Relaxed surfaces of BiMnCa2Se4 (P4/mmm)

Miller indices refer to the conventional cell with roughly a = 5.8 Å, c = 5.9 Å. A slab's termination, or an adsorbate's site, needn't be the most stable one. Unless it was free, the lattice is the bulk crystal's, which may come from another functional.

A (001) slab (4 Bi, 8 Ca, 4 Mn and 16 Se atoms), relaxed in r2SCAN+rVV10 with the first 16 atoms held:
32
Lattice="5.8693 0 0 0 11.763 0 0 0 23.8458" pbc="T T F"
Se 0 0 10.452
Ca 2.935 0 10.452
Ca 0 2.941 10.452
Se 2.935 2.941 10.452
Se 0 5.882 10.452
Ca 2.935 5.882 10.452
Ca 0 8.822 10.452
Se 2.935 8.822 10.452
Bi 0 0 13.394
Se 2.935 0 13.394
Se 0 2.941 13.394
Mn 2.935 2.941 13.394
Bi 0 5.882 13.394
Se 2.935 5.882 13.394
Se 0 8.822 13.394
Mn 2.935 8.822 13.394
Bi 0 0 7.132
Bi 0 5.882 7.132
Se 2.935 0 7.531
Se 0 2.941 7.531
Se 2.935 5.882 7.531
Se 0 8.822 7.531
Mn 2.935 2.941 7.862
Mn 2.935 8.822 7.862
Se 2.935 2.941 16.034
Se 2.935 8.822 16.034
Ca 2.935 0 16.269
Ca 0 2.941 16.273
Ca 2.935 5.882 16.269
Ca 0 8.822 16.273
Se 0 0 16.778
Se 0 5.882 16.778

A (100) slab (2 Bi, 4 Ca, 2 Mn and 8 Se atoms, net moment 0.8 μB), relaxed in r2SCAN+rVV10 with the first 8 atoms held:
16
Lattice="5.8839 0 0 0 5.8693 0 0 0 23.8423" pbc="T T F"
Bi 0 0 10.451
Se 2.942 0 10.451
Se 0 2.935 10.451
Ca 2.942 2.935 10.451
Se 0 0 13.392
Ca 2.942 0 13.392
Mn 0 2.935 13.392
Se 2.942 2.935 13.392
Se 0 0 7.398
Ca 2.942 0 7.523
Se 2.942 2.935 7.53
Mn 0 2.935 7.822
Se 0 2.935 16.079
Ca 2.942 2.935 16.224
Se 2.942 0 16.379
Bi 0 0 16.735

A (101) slab (6 Bi, 12 Ca, 6 Mn and 24 Se atoms), relaxed in r2SCAN+rVV10 with the first 24 atoms held:
48
Lattice="8.3107 0 0 0 11.763 0 0 0 27.486" pbc="T T F"
Bi 4.145 0 11.665
Ca 8.3 0 11.665
Se 4.145 2.941 11.665
Se 8.3 2.941 11.665
Bi 4.145 5.882 11.665
Ca 8.3 5.882 11.665
Se 4.145 8.822 11.665
Se 8.3 8.822 11.665
Se 2.062 0 13.743
Se 6.218 0 13.743
Ca 2.062 2.941 13.743
Mn 6.218 2.941 13.743
Se 2.062 5.882 13.743
Se 6.218 5.882 13.743
Ca 2.062 8.822 13.743
Mn 6.218 8.822 13.743
Ca 4.135 0 15.821
Bi 8.29 0 15.821
Se 4.135 2.941 15.821
Se 8.29 2.941 15.821
Ca 4.135 5.882 15.821
Bi 8.29 5.882 15.821
Se 4.135 8.822 15.821
Se 8.29 8.822 15.821
Bi 0.152 0 7.576
Bi 0.152 5.882 7.576
Se 0.453 2.941 7.834
Se 0.453 8.822 7.834
Se 6.319 0 9.454
Ca 6.388 2.941 9.533
Se 6.319 5.882 9.454
Ca 6.388 8.822 9.533
Se 2.103 0 9.653
Se 2.103 5.882 9.653
Mn 1.904 2.941 9.904
Mn 1.904 8.822 9.904
Mn 1.843 2.941 17.67
Mn 1.843 8.822 17.67
Se 2.168 0 17.835
Se 2.168 5.882 17.835
Ca 6.273 2.941 17.902
Ca 6.273 8.822 17.902
Se 6.001 0 18.145
Se 6.001 5.882 18.145
Ca 0.078 0 19.626
Ca 0.078 5.882 19.626
Se 0.291 2.941 19.718
Se 0.291 8.822 19.718

A (102) slab (4 Bi, 8 Ca, 4 Mn and 16 Se atoms, net moment 1.2 μB), relaxed in r2SCAN+rVV10 with the first 12 atoms held:
32
Lattice="5.8693 0 0 0 13.1525 0 0 0 25.5445" pbc="T T F"
Bi 0 2.628 11.457
Se 2.935 2.628 11.457
Se 0 9.204 11.457
Ca 2.935 9.204 11.457
Se 0 5.258 12.772
Mn 2.935 5.258 12.772
Ca 0 11.834 12.772
Se 2.935 11.834 12.772
Se 0 1.312 14.088
Ca 2.935 1.312 14.088
Bi 0 7.888 14.088
Se 2.935 7.888 14.088
Se 2.935 1.31 7.583
Ca 0 1.356 7.747
Se 0 4.052 8.663
Bi 0 9.815 8.754
Ca 2.935 3.912 8.923
Se 2.935 10.488 8.887
Mn 2.935 12.922 9.629
Ca 0 6.581 10.099
Se 0 0.061 10.205
Se 2.935 6.435 10.441
Mn 2.935 10.755 15.03
Se 0 10.467 15.346
Ca 0 3.915 15.435
Se 2.935 3.941 15.379
Ca 2.935 6.532 16.539
Se 0 6.608 16.642
Se 2.935 12.952 16.66
Bi 0 12.96 17.196
Mn 2.935 2.277 17.475
Se 0 2.455 17.99
